Relaxed point defects in Zn2GeO4 (R-3)

Each is one defect in a periodic cell, named by the atoms that it adds and removes. Nearby atoms may have rearranged, and its site needn't be the most stable one. Unless it was free, the lattice is the bulk crystal's, which may come from another functional.

O in place of one Zn atom (Ge12O49Zn23, charge +2), loosely relaxed in r2SCAN:
84
Lattice="7.1247 -4.1134 6.3434 -7.1247 -4.1134 6.3434 0 -8.2269 -6.3434" pbc="T T T"
O -2.193 -9.536 -4.003
O 2.365 -9.527 -3.972
O 1.878 -6.752 -2.556
Zn -1.712 -10.536 -2.41
Zn 2.822 -8.498 -2.418
Zn -1.246 -5.55 -2.317
Zn 1.148 -10.943 -0.812
Zn -2.887 -7.906 -0.801
Zn 1.754 -5.91 -0.777
O -2.152 -9.729 -0.687
O 2.462 -9.403 -0.691
O -0.204 -5.67 -0.675
Zn -4.276 -12.633 0.798
O -2.382 -12.237 0.785
O 0.075 -10.84 0.784
Ge -1.692 -10.612 0.775
Ge 2.916 -8.647 0.808
O -2.328 -6.97 0.793
O 2.547 -6.921 0.768
Ge -1.207 -5.592 0.793
O -2.26 -4.175 0.769
Zn -1.665 -2.335 0.795
O 4.375 -11.151 0.88
O -5.189 -10.882 0.888
O 0.275 -2.602 0.901
O 5.821 -9.422 0.977
O 4.958 -8.411 0.996
O -0.193 -5.709 2.236
Ge -5.537 -9.93 2.313
O -2.143 -9.765 2.259
O 2.415 -9.376 2.3
Zn 1.763 -5.94 2.331
Ge 4.153 -12.064 2.385
Zn 1.136 -10.926 2.378
O 6.906 -9.393 2.357
O -4.784 -8.35 2.369
Zn -2.859 -7.945 2.368
O 2.318 -4.09 2.371
Ge 1.246 -2.683 2.369
O -0.276 -13.765 2.491
O 2.411 -12.373 2.491
O 4.964 -5.616 2.502
O -4.686 -5.243 2.5
O 4.73 -11.213 3.826
O 0.242 -2.608 3.829
Zn -1.144 -5.598 3.938
O -2.419 -4.127 3.922
Ge -1.272 -13.742 3.965
O -2.379 -12.358 4.046
Zn -1.668 -10.554 3.965
Zn 2.849 -8.528 4.007
O 4.739 -8.11 3.954
Ge 5.449 -6.489 3.972
Ge -4.165 -4.398 3.965
O 0.27 -10.769 4.092
O -2.362 -7.153 4.068
O 2.093 -6.738 4.069
O -0.196 -13.659 5.361
O 5.015 -5.61 5.438
O -4.69 -5.224 5.433
Zn 1.655 -14.132 5.522
Ge 1.255 -10.907 5.549
O -2.261 -9.62 5.548
O -4.662 -8.225 5.548
Ge -2.916 -7.956 5.54
Zn -5.929 -6.746 5.544
Ge 1.685 -5.866 5.549
O -0.067 -5.566 5.546
Zn 4.26 -3.813 5.535
O 2.315 -12.321 5.569
O 2.398 -9.549 5.558
O 2.363 -4.229 5.555
O 0.288 -10.798 7.028
O -2.347 -7.139 7.004
O 2.134 -6.759 7.013
Zn -1.571 -10.373 7.145
Zn 2.94 -8.568 7.131
Zn -1.201 -5.549 7.112
Zn 1.211 -10.872 8.748
Zn -2.895 -7.868 8.725
Zn 1.661 -5.943 8.719
O 0.077 -10.87 10.311
O -2.289 -6.964 10.317
O 2.227 -6.886 10.313
